Relaxed structures: amorphous Ge8Se59Te33

A learned potential made each cell by melting and quenching, and DFT then relaxed it at 0 K.

A cell of the glass, with its volume free (Ge8Se59Te33), relaxed in r2SCAN+rVV10:
100
Lattice="14.8005 0 0 0 14.8005 0 0 0 14.8005" pbc="T T T"
Se 14.723 3.542 0.034
Te 5.392 10.979 0.286
Te 2.169 0.521 0.448
Se 12.004 13.085 0.445
Se 11.023 4.113 0.629
Te 14.194 10.245 0.568
Ge 10.266 11.593 0.912
Se 0.111 7.822 1.237
Te 14.459 1.343 1.282
Se 4.149 8.948 1.559
Se 7.276 4.082 1.701
Se 10.91 9.675 2.208
Ge 3.43 3.543 2.346
Te 8.932 5.942 2.344
Se 8.64 12.532 2.396
Se 1.406 4.785 2.512
Se 3.433 1.23 2.721
Se 12.417 4.211 2.821
Se 9.662 1.609 3.082
Se 7.048 9.289 3.302
Se 7.501 2.461 3.377
Te 14.134 13.016 3.382
Se 14.416 7.588 3.491
Ge 9.074 10.499 3.551
Te 12.054 6.55 3.883
Se 4.75 4.576 4.055
Se 11.903 14.016 4.092
Te 2.324 9.807 4.183
Te 4.024 11.926 4.25
Se 7.947 7.279 4.299
Te 0.705 3.782 4.741
Se 0.845 14.35 4.848
Te 11 2.846 4.913
Ge 2.997 4.598 5.716
Se 11.992 9.112 5.694
Se 7.7 12.555 5.823
Te 9.658 10.548 6.1
Ge 5.736 11.335 6.157
Se 5.753 0.66 6.359
Se 6.068 8.998 6.444
Se 9.679 1.047 6.491
Se 3.465 1.126 6.539
Se 13.73 11.513 6.513
Te 11.497 13.074 6.486
Se 1.384 9.92 6.626
Te 9.364 5.394 6.654
Se 7.186 4.199 6.869
Se 3.186 6.654 6.921
Te 0.771 7.458 7.04
Se 0.569 13.186 6.995
Te 12.985 4.344 7.364
Se 3.428 3.206 7.608
Se 14.522 2.372 7.667
Se 12.098 7.828 7.715
Se 4.465 12.074 8.049
Te 13.017 0.241 8.275
Se 10.698 1.391 8.573
Se 9.006 7.251 8.608
Ge 6.233 0.795 8.72
Ge 5.989 8.909 8.806
Te 7.526 3.04 9.18
Se 6.802 6.767 9.381
Se 7.812 13.975 9.397
Te 11.536 10.256 9.544
Se 11.787 4.186 9.669
Se 3.774 9.092 9.704
Ge 6.141 12.338 9.71
Se 14.074 9.508 9.801
Se 1.031 5.026 9.909
Se 7.485 10.405 9.915
Se 4.306 0.635 10.08
Se 11.758 12.609 10.477
Te 12.636 6.446 10.61
Se 3.937 7.064 11.041
Te 1.44 2.674 11.118
Te 0.499 11.196 11.268
Se 1.698 6.652 11.461
Te 10.143 7.176 11.646
Te 4.508 12.992 11.654
Te 5.918 2.613 11.838
Te 13.843 3.158 12.386
Se 1.123 14.689 12.38
Te 13.43 0.322 12.537
Se 9.943 1.253 12.464
Te 9.931 3.838 12.574
Te 4.586 10.233 12.623
Se 7.438 4.523 12.766
Se 7.048 7.972 12.805
Te 12.806 12.1 12.889
Se 1.297 10.351 13.626
Se 9.367 10.907 13.612
Se 6.974 14.079 13.81
Se 11.133 7.687 14.024
Te 5.398 1.276 14.268
Se 5.117 5.891 14.465
Se 12.42 5.816 14.556
Te 9.098 0.335 14.684
Se 3.39 7.546 14.718
Se 3.745 3.997 14.778
Te 7.948 9.04 14.752

A cell of the glass, with its volume free (Ge8Se59Te33), relaxed in r2SCAN+rVV10:
100
Lattice="14.8034 0 0 0 14.8034 0 0 0 14.8034" pbc="T T T"
Te 1.753 8.708 0.007
Se 7.656 3.814 0.086
Se 5.003 10.003 0.277
Te 12.496 14.74 0.537
Te 10.062 2.902 0.691
Se 1.045 4.207 0.696
Se 7.139 10.841 0.931
Se 8.492 7.09 0.975
Te 3.12 5.701 1.064
Se 13.041 2.607 1.366
Se 11.232 8.123 1.704
Se 7.102 5.297 1.812
Se 9.87 12.627 1.794
Se 3.892 0.053 2.027
Se 12.718 9.904 2.245
Ge 7.699 8.934 2.263
Ge 4.33 9.732 2.54
Se 2.065 9.014 2.554
Te 6.915 0.988 3.273
Ge 10.896 11.043 3.278
Te 2.755 12.965 3.373
Se 1.643 2.784 3.544
Se 5.836 8.074 3.463
Se 13.939 6.469 3.598
Se 5.477 3.137 3.655
Ge 11.577 6.768 3.687
Se 8.568 13.264 3.731
Ge 3.696 1.587 3.846
Te 12.496 3.009 3.827
Se 10.525 4.625 3.765
Se 4.763 11.539 4.027
Se 14.073 12.494 4.041
Se 9.091 9.681 4.096
Se 14.649 14.684 4.107
Se 8.761 2.109 4.677
Te 10.278 14.723 4.941
Te 2.415 4.777 4.976
Se 11.752 12.087 5.272
Te 0.2 8.89 5.644
Se 0.842 11.489 5.566
Se 11.06 7.965 5.734
Se 3.783 0.254 5.831
Se 14.357 6.053 5.927
Te 4.247 8.642 6.263
Se 5.285 6.33 6.803
Se 12.127 6.25 6.939
Se 9.062 11.042 7.069
Se 7.444 12.764 7.133
Te 7.709 7.133 7.221
Se 0.543 14.254 7.199
Se 13.343 3.059 7.268
Te 1.94 3.377 7.353
Te 4.406 2.161 7.456
Te 7.987 3.337 7.547
Te 13.078 0.515 7.798
Te 1.943 8.977 7.787
Se 7.145 1.115 8.388
Te 5.519 12 8.699
Se 9.36 14.755 8.722
Se 9.978 10.913 9.229
Se 10.629 1.783 9.259
Se 0.41 5.775 9.275
Te 14.147 11.084 9.299
Se 0.834 13.209 9.343
Se 7.717 8.386 9.382
Ge 13.917 3.747 9.507
Te 11.822 12.707 9.506
Te 12.124 8.412 9.688
Se 7.824 4.36 9.978
Se 4.157 6.271 9.986
Te 0.653 1.741 10.263
Te 5.321 4.055 10.433
Te 3.043 10.791 10.714
Se 14.157 7.2 10.819
Se 6.775 12.262 10.892
Se 12.171 4.292 11.011
Se 3.818 0.021 11.211
Te 8.683 7.019 11.458
Se 2.174 3.328 11.71
Te 11.27 1.948 11.807
Se 4.901 9.356 11.753
Se 11.928 9.675 11.882
Se 7.617 1.189 11.961
Ge 5.955 14.22 11.993
Se 3.697 7.355 12.072
Te 10.159 13.539 12.392
Te 9.488 9.215 12.812
Te 2.196 12.379 12.853
Ge 2.985 1.49 13.007
Te 13.893 0.796 13.081
Se 14.788 5.006 13.553
Te 4.523 4.772 13.672
Te 10.834 5.135 13.952
Se 0.504 10.79 13.962
Se 11.705 12.377 13.981
Te 8.404 0.219 14.232
Se 4.757 2.281 14.345
Se 6.085 13.638 14.279
Se 1.413 0.379 14.381
Se 13.024 6.186 14.623

A cell of the glass, with its volume free (Ge8Se59Te33), relaxed in r2SCAN+rVV10:
100
Lattice="14.8184 0 0 0 14.8184 0 0 0 14.8184" pbc="T T T"
Se 3.548 2.218 0.043
Se 9.109 12.718 0.003
Se 12.605 11.63 0.332
Ge 13.783 8.43 0.606
Te 14.433 1.041 0.744
Se 11.654 9.472 0.654
Ge 2.028 10.167 0.835
Se 7.587 3.777 0.888
Se 13.517 6.081 0.916
Se 9.732 7.17 1.559
Se 4.195 10.199 1.78
Te 1.587 13.692 1.898
Se 6.546 0.242 1.97
Ge 2.794 2.85 2.232
Ge 9.028 4.973 2.271
Se 0.252 9.556 2.314
Se 0.41 2.961 2.39
Se 11.005 3.673 2.586
Se 2.137 6.468 2.567
Te 9.047 14.674 2.586
Se 3.831 4.916 2.927
Te 12.289 13.684 2.889
Se 7.263 9.462 3.258
Te 3.832 12.165 3.41
Se 6.115 13.271 3.53
Ge 8.914 7.809 3.689
Se 3.595 1.185 3.757
Te 12.12 5.454 4.059
Se 7.929 5.695 4.271
Se 12.75 0.91 4.415
Te 5.728 2.384 4.544
Se 12.539 11.778 4.543
Se 9.147 1.5 4.644
Te 0.452 0.883 4.838
Te 0.982 6.597 4.938
Se 3.792 9.199 5.148
Se 10.561 8.648 5.23
Ge 6.181 9.3 5.342
Te 10.18 11.218 5.468
Se 0.908 4.21 5.571
Te 12.785 4.048 6.314
Se 6.721 11.423 6.321
Se 4.775 3.839 6.386
Se 8.14 0.351 6.461
Se 2.296 12.913 6.495
Se 14.532 9.871 6.573
Te 10.656 14.42 6.739
Te 3.175 7.334 6.774
Se 7.127 7.747 6.808
Se 0.32 14.09 6.891
Te 9.932 4.305 7.028
Te 4.173 14.497 7.31
Se 5.363 11.171 8.213
Se 14.275 6.684 8.332
Te 11.807 7.481 8.265
Te 1.433 9.949 8.287
Te 11.721 10.684 8.471
Te 5.272 2.575 8.579
Te 5.405 8.538 8.658
Se 11.361 13.349 8.92
Te 9.27 2.577 9.051
Te 14.092 3.479 9.427
Se 1.766 3.344 9.466
Te 6.921 4.548 9.66
Se 4.43 5.775 9.743
Se 7.456 13.354 9.713
Se 3.518 14.028 9.74
Se 13.358 1.049 9.788
Se 0.786 7.844 9.817
Se 0.459 11.793 9.923
Te 9.318 10.165 9.975
Te 10.873 6.564 10.778
Se 3.643 9.462 10.777
Te 13.228 10.611 10.882
Se 10.727 3.422 11.021
Ge 5.557 14.024 10.967
Te 9.389 14.446 11.18
Te 7.3 7.568 11.298
Se 2.344 4.436 11.572
Se 5.819 1.447 11.763
Te 4.505 7.365 11.831
Se 10.623 9.018 11.796
Te 12.308 1.232 12.093
Se 1.356 0.164 12.242
Se 6.625 10.838 12.34
Se 5.066 12.589 12.802
Se 0.55 3.94 12.985
Se 14.099 14.142 13.009
Te 7.726 0.543 13.268
Se 0.006 8.782 13.288
Te 9.182 3.443 13.489
Se 12.608 5.775 13.587
Se 11.091 12.521 13.573
Se 10.216 5.97 13.666
Se 7.075 6.357 13.658
Ge 1.419 1.917 13.867
Se 2.173 8.359 14.124
Te 7.641 10.312 14.589
Se 1.842 12.288 14.594
Se 5.933 8.065 14.766

A cell of the glass, with its volume free (Ge8Se59Te33), relaxed in r2SCAN+rVV10:
100
Lattice="14.8136 0 0 0 14.8136 0 0 0 14.8136" pbc="T T T"
Te 5.98 9.11 0.145
Se 11.355 3.205 0.329
Se 7.443 6.933 0.281
Se 7.754 10.867 0.542
Se 4.036 5.057 0.673
Te 13.402 9.959 0.723
Se 10.992 9.069 0.872
Te 11.303 6.549 0.969
Se 2.177 12.323 1.306
Se 13.129 13.703 1.574
Se 10.796 14.23 1.591
Se 7.763 0.523 1.749
Se 2.586 8.377 1.662
Te 14.65 5.12 1.773
Ge 5.993 5.841 1.806
Te 5.901 13.586 1.831
Te 11.106 1.841 2.491
Se 13.341 11.628 2.631
Se 1.525 3.339 2.748
Ge 2.674 10.448 2.728
Se 6.904 3.919 2.85
Se 0.435 1.289 2.961
Se 5.286 7.298 3.55
Se 4.517 0.012 3.594
Se 4.805 10.895 3.766
Se 8.824 8.762 3.943
Se 8.556 5.09 4.03
Se 11.553 6.515 4.071
Te 12.657 4.256 4.201
Te 0.863 7.214 4.444
Se 8.014 12.241 4.421
Ge 7.343 7.053 4.731
Se 1.279 10.517 4.668
Ge 3.972 12.852 4.841
Se 13.97 1.296 4.916
Se 3.348 4.418 4.892
Se 1.577 12.863 4.857
Te 11.052 14.439 5.3
Te 13.305 8.143 5.447
Ge 8.557 10.306 5.701
Se 2.729 1.235 6.124
Se 1.461 5.169 6.064
Te 8.383 14.123 6.055
Se 6.029 2.379 6.207
Se 11.154 3.261 6.268
Se 5.283 4.595 6.309
Se 10.605 10.765 6.849
Se 4.926 12.864 7.055
Se 6.757 9.847 7.178
Te 0.513 0.506 7.269
Te 7.147 7.332 7.35
Se 10.728 5.189 7.474
Te 14.738 9.727 7.702
Ge 3.863 0.072 7.862
Te 11.966 0.185 7.851
Te 14.085 3.206 7.996
Te 3.146 7.279 7.976
Te 11.047 8.621 8.16
Se 5.756 1.474 8.412
Se 12.76 5.633 8.607
Te 13.176 12.533 8.637
Se 7.505 4.362 9.092
Te 0.632 7.464 9.099
Se 1.2 3.904 9.461
Te 2.936 11.194 9.463
Se 2.217 14.584 9.486
Se 4.2 8.996 9.632
Te 5.049 4.155 10.087
Se 6.84 13.371 10.286
Se 11.488 11.85 10.354
Se 9.981 8.994 10.48
Se 13.426 1.114 10.805
Se 8.008 7.725 10.784
Te 9.311 1.409 10.92
Te 8.818 5.308 11.02
Te 11.572 2.894 11.107
Te 0.954 10.184 11.23
Se 5.436 0.187 11.349
Te 6.579 11.155 11.459
Se 0.199 3.783 11.687
Se 5.214 5.978 11.875
Se 14.717 12.466 12.219
Se 12.67 7.742 12.346
Se 3.619 2.727 12.432
Te 1.553 5.819 12.455
Se 12.662 11.498 12.532
Te 8.84 10.943 13.016
Se 11.136 6.153 13.149
Se 9.322 0.24 13.182
Te 13.664 0.272 13.248
Ge 5.123 4.223 13.523
Se 14.52 7.096 13.687
Se 5.468 14.471 13.724
Se 1.405 0.186 13.789
Se 7.332 3.385 13.803
Te 2.086 9.282 13.808
Te 3.683 11.52 14.21
Ge 7.345 1.039 14.253
Se 2.306 2.206 14.487
Te 13.891 3.193 14.687

A cell of the glass, with its volume free (Ge8Se59Te33), relaxed in r2SCAN+rVV10:
100
Lattice="14.7343 0 0 0 14.7343 0 0 0 14.7343" pbc="T T T"
Se 14.058 0.189 0.134
Te 0.861 12.959 0.077
Te 7.904 2.274 0.26
Te 8.573 9.936 0.451
Te 11.592 14.165 0.644
Se 7.714 14.455 0.846
Se 3.757 5.141 1.026
Ge 9.757 6.11 1.092
Te 4.331 12.082 1.073
Se 10.478 8.358 1.255
Se 0.778 7.59 1.49
Se 11.94 5.207 1.55
Se 12.022 11.834 1.585
Te 3.587 1.115 1.743
Se 0.216 3.613 1.668
Se 1.64 9.641 1.91
Te 4.586 9.491 2.063
Se 5.027 6.354 2.553
Se 7.189 9.883 2.606
Se 10.479 1.963 3.074
Se 8.666 5.425 3.118
Se 7.659 14.101 3.146
Se 10.303 11.791 3.159
Ge 10.734 4.33 3.394
Se 1.795 1.083 3.597
Se 1.432 3.397 3.643
Se 0.25 6.576 3.71
Te 5.171 13.967 3.853
Se 12.544 1.356 4.055
Se 12.135 8.895 4.417
Se 14.629 12.302 4.416
Se 2.233 12.365 4.506
Te 3.788 5.89 4.881
Te 14.551 8.547 5.227
Se 11.242 12.662 5.188
Se 3.139 10.339 5.278
Te 8.084 2.744 5.503
Se 11.618 4.691 5.588
Se 6.176 6.415 5.623
Ge 11.815 2.354 6.1
Ge 11.541 10.454 6.153
Te 8.314 12.346 6.349
Se 4.414 2.689 6.41
Te 4.919 0.163 6.485
Se 0.323 0.86 6.526
Te 6.028 8.802 6.486
Se 9.76 1.362 6.805
Te 14.063 13.084 6.917
Se 9.421 9.991 7.044
Se 5.922 11.82 7.196
Se 1.103 4.826 7.49
Se 13.353 10.417 7.65
Te 6.509 3.474 7.676
Te 9.023 6.135 7.716
Te 2.963 6.595 7.694
Se 13.424 1.97 7.813
Te 13.691 6.178 7.843
Te 2.27 10.348 7.801
Se 11.011 7.699 8.014
Se 1.701 12.766 8.01
Se 10.777 13.334 8.643
Te 5.406 8.401 9.164
Te 2.994 1.725 9.363
Ge 6.156 12.434 9.532
Se 7.197 14.557 9.615
Se 11.172 3.7 9.854
Se 14.392 7.703 9.856
Te 7.567 6.712 9.963
Te 12.811 12.854 10.112
Ge 9.042 13.212 10.304
Se 4.29 3.676 10.426
Se 9.579 2.125 10.532
Se 7.902 11.111 10.507
Se 3.98 12.264 10.548
Te 11.204 9.327 10.643
Te 1.94 6.98 10.661
Se 13.234 0.423 11.105
Se 14.526 3.567 11.065
Se 6.232 2.766 11.339
Se 2.231 0.591 11.525
Ge 12.353 4.063 11.937
Ge 11.068 0.911 11.95
Te 10.133 7.154 12.062
Se 4.114 14.021 12.128
Se 0.71 12.082 12.387
Se 4.87 6.35 12.465
Se 9.865 13.686 12.527
Te 1.188 5.007 12.64
Se 0.465 9.733 12.614
Se 5.212 9.731 12.731
Se 12.441 6.264 12.856
Se 11.445 10.602 12.908
Se 11.552 2.543 13.631
Te 6.786 7.794 13.597
Te 5.471 2.623 13.84
Te 6.209 11.822 13.778
Se 8.598 5.289 13.988
Se 3.238 6.779 14.154
Te 13.232 9.32 14.19
Te 1.755 2.437 14.666

A cell of the glass, with its volume free (Ge8Se59Te33), relaxed in r2SCAN+rVV10:
100
Lattice="14.8772 0 0 0 14.8772 0 0 0 14.8772" pbc="T T T"
Te 7.573 6.765 0.331
Se 10.477 11.679 0.396
Se 13.483 3.802 0.52
Se 14.333 7.846 0.649
Te 14.169 10.373 0.783
Se 11.861 2.139 1.015
Se 3.804 0.621 1.146
Ge 4.427 7.417 1.342
Se 6.321 8.869 1.339
Se 7.09 13.35 1.477
Se 9.92 9.643 1.567
Se 11.124 5.765 1.669
Se 5.204 5.253 1.881
Se 2.574 10.219 1.902
Se 13.239 13.423 2.219
Se 9.13 2.277 2.285
Ge 5.768 0.206 2.427
Ge 13.073 0.87 2.699
Se 0.436 1.62 2.725
Se 6.804 2.346 2.689
Te 14.61 4.153 2.783
Te 13.062 7.066 2.752
Se 2.669 8.039 2.806
Te 9.141 6.846 2.931
Te 9.252 10.378 3.955
Te 10.121 12.95 4.175
Se 10.341 2.906 4.253
Se 4.57 14.198 4.289
Se 12.642 12.717 4.453
Te 5.829 5.777 4.589
Se 0.029 9.48 4.605
Se 11.703 1.041 4.722
Se 5.978 8.848 4.727
Se 5.805 11.36 4.833
Te 3.104 5.094 4.87
Te 3.789 1.683 4.979
Se 10.892 6.594 5.147
Se 1.066 13.17 5.231
Te 1.976 10.816 5.528
Te 0.561 2.895 6.126
Te 11.41 8.82 6.21
Se 5.976 2.284 6.287
Se 13.938 8.143 6.321
Se 2.272 6.998 6.35
Se 8.057 14.259 6.779
Ge 6.327 8.427 7.044
Ge 5.825 11.771 7.169
Te 8.896 2.99 7.441
Se 13.767 4.264 7.387
Se 5.769 6.156 7.366
Te 0.65 14.039 7.592
Ge 6.163 0.416 7.797
Se 4.437 13.642 7.781
Te 8.773 5.994 7.936
Se 8.532 8.769 7.887
Se 8.028 12.257 7.98
Te 2.533 2.544 8.129
Se 4.834 9.87 8.206
Se 13.257 13.168 8.215
Te 12.571 2.173 8.495
Se 11.273 6.013 8.681
Te 2.686 6.813 8.879
Se 11.967 9.767 9.131
Te 14.1 11.023 9.395
Te 7.407 3.461 9.693
Te 0.122 7.377 9.774
Se 1.16 3.591 9.966
Se 6.405 1.044 10.083
Se 10.495 1.507 10.259
Se 10.267 13.25 10.433
Te 14.339 1.783 10.649
Se 5.822 12.132 10.783
Se 2.176 13.558 10.861
Se 2.538 9.817 11.042
Te 10.3 10.792 11.024
Te 10.859 5.232 11.099
Se 6.461 9.949 11.36
Se 4.091 4.474 11.628
Ge 3.636 11.842 11.685
Se 14.781 5.877 11.901
Se 11.694 1.33 12.19
Se 6.061 5.588 12.227
Te 12.518 6.903 12.509
Te 12.104 13.643 12.487
Se 0.948 10.061 12.84
Se 2.114 14.874 12.798
Te 7.454 3.307 13.061
Te 9.095 8.048 13.182
Te 8.074 10.604 13.284
Te 2.906 4.055 13.835
Te 4.634 1.833 13.945
Te 7.056 14.171 13.937
Se 8.831 1.071 14.023
Se 9.343 4.633 14.034
Se 3.577 7.628 13.994
Se 12.236 10.757 14.002
Se 4.029 11.783 14.036
Ge 2.743 9.804 14.409
Se 0.926 13.633 14.367
Se 13.77 14.777 14.439
